Relaxed crystal structures

YPtIn2 (Cmcm), relaxed in r2SCAN:
{"group": "Cmcm", "cell": {"a": 4.445, "b": 10.54, "c": 7.51}, "sites": [["Y", "4c", 0, 0.4262, 0.25], ["Pt", "4c", 0, 0.7113, 0.25], ["In", "8f", 0, 0.1377, 0.0491]]}

YPtAl2 (Cmcm), relaxed in r2SCAN:
{"group": "Cmcm", "cell": {"a": 4.225, "b": 10.372, "c": 6.946}, "sites": [["Y", "4c", 0, 0.432, 0.25], ["Pt", "4c", 0, 0.7125, 0.25], ["Al", "8f", 0, 0.1496, 0.0541]]}

Sc2PtIn (P4/mmm), relaxed in r2SCAN:
{"group": "P4/mmm", "cell": {"a": 3.32, "c": 7.32}, "sites": [["Sc", "2h", 0.5, 0.5, 0.2171], ["Pt", "1a", 0, 0, 0], ["In", "1b", 0, 0, 0.5]]}

Mg8Rh2Pt3Sn3 (Pm-3m), relaxed in r2SCAN:
{"group": "Pm-3m", "cell": {"a": 6.538}, "sites": [["Mg", "8g", 0.2642, 0.2642, 0.2642], ["Rh", "1a", 0, 0, 0], ["Rh", "1b", 0.5, 0.5, 0.5], ["Pt", "3c", 0, 0.5, 0.5], ["Sn", "3d", 0.5, 0, 0]]}

Mg5Rh2Pt (P4/mmm), relaxed in r2SCAN:
{"group": "P4/mmm", "cell": {"a": 3.173, "c": 13.123}, "sites": [["Pt", "1a", 0, 0, 0], ["Mg", "2h", 0.5, 0.5, 0.1155], ["Mg", "2g", 0, 0, 0.2773], ["Rh", "2h", 0.5, 0.5, 0.381], ["Mg", "1b", 0, 0, 0.5]]}

Mg5Ir2Pt (P4/mmm), relaxed in r2SCAN:
{"group": "P4/mmm", "cell": {"a": 3.203, "c": 12.709}, "sites": [["Pt", "1a", 0, 0, 0], ["Mg", "2h", 0.5, 0.5, 0.1173], ["Mg", "2g", 0, 0, 0.2733], ["Ir", "2h", 0.5, 0.5, 0.3772], ["Mg", "1b", 0, 0, 0.5]]}

Mg5Ir2Pt (P4/nmm), relaxed in r2SCAN:
{"group": "P4/nmm", "origin": 1, "cell": {"a": 4.465, "c": 13.122}, "sites": [["Ir", "2a", 0, 0, 0], ["Mg", "2c", 0, 0.5, 0.111], ["Mg", "2c", 0, 0.5, 0.8923], ["Mg", "4f", 0, 0, 0.2695], ["Ir", "2c", 0, 0.5, 0.3777], ["Pt", "2c", 0, 0.5, 0.6197], ["Mg", "2b", 0, 0, 0.5]]}

Mg5Ir2Pt (P4/mmm), relaxed in r2SCAN:
{"group": "P4/mmm", "cell": {"a": 4.459, "c": 6.383}, "sites": [["Mg", "1a", 0, 0, 0], ["Pt", "1d", 0.5, 0.5, 0.5], ["Ir", "1c", 0.5, 0.5, 0], ["Ir", "1b", 0, 0, 0.5], ["Mg", "4i", 0, 0.5, 0.2661]]}

Mg5Ir2Pt (I41/amd), relaxed in r2SCAN:
{"group": "I4_1/amd", "origin": 1, "cell": {"a": 6.254, "c": 12.978}, "sites": [["Mg", "4a", 0, 0, 0], ["Pt", "4b", 0, 0, 0.5], ["Ir", "8e", 0, 0, 0.2382], ["Mg", "16f", 0.2714, 0.25, 0.125]]}

ScPtAl2 (Cmcm), relaxed in r2SCAN:
{"group": "Cmcm", "cell": {"a": 4.174, "b": 9.724, "c": 6.816}, "sites": [["Sc", "4c", 0, 0.4269, 0.25], ["Pt", "4c", 0, 0.7088, 0.25], ["Al", "8f", 0, 0.1403, 0.0509]]}

Mg5Ir2Pt (I4/mcm), relaxed in r2SCAN:
{"group": "I4/mcm", "cell": {"a": 6.639, "c": 13.017}, "sites": [["Mg", "4c", 0, 0, 0], ["Mg", "16l", 0.1728, 0.6728, 0.1456], ["Pt", "4a", 0, 0, 0.25], ["Ir", "8h", 0.3694, 0.8694, 0]]}

Mg5Ir2Pt (R-3m), relaxed in r2SCAN:
{"group": "R-3m", "cell": {"a": 4.471, "c": 22.011}, "sites": [["Mg", "3a", 0, 0, 0], ["Mg", "6c", 0, 0, 0.1293], ["Ir", "6c", 0, 0, 0.2533], ["Mg", "6c", 0, 0, 0.3797], ["Pt", "3b", 0, 0, 0.5]]}
